Relaxed surfaces of BaCoN (Cmcm)

Miller indices refer to the conventional cell with roughly a = 5.5 Å, b = 9.6 Å, c = 4.8 Å. A slab's termination, or an adsorbate's site, needn't be the most stable one. Unless it was free, the lattice is the bulk crystal's, which may come from another functional.

A (110) slab (4 Ba, 4 Co and 4 N atoms), relaxed in RPBE:
12
Lattice="4.7416 0 0 0 5.6503 0 0 0 23.8405" pbc="T T F"
Ba 1.185 2.998 8.019
N 3.556 4.273 8.875
Co 2.376 5.56 9.467
Co 4.737 5.56 9.467
N 1.185 1.206 10.049
Ba 3.556 2.522 11.071
Ba 1.185 5.604 12.769
N 3.556 1.27 13.791
Co 0.005 2.566 14.373
Co 2.366 2.566 14.373
N 1.185 3.854 14.966
Ba 3.556 5.128 15.821
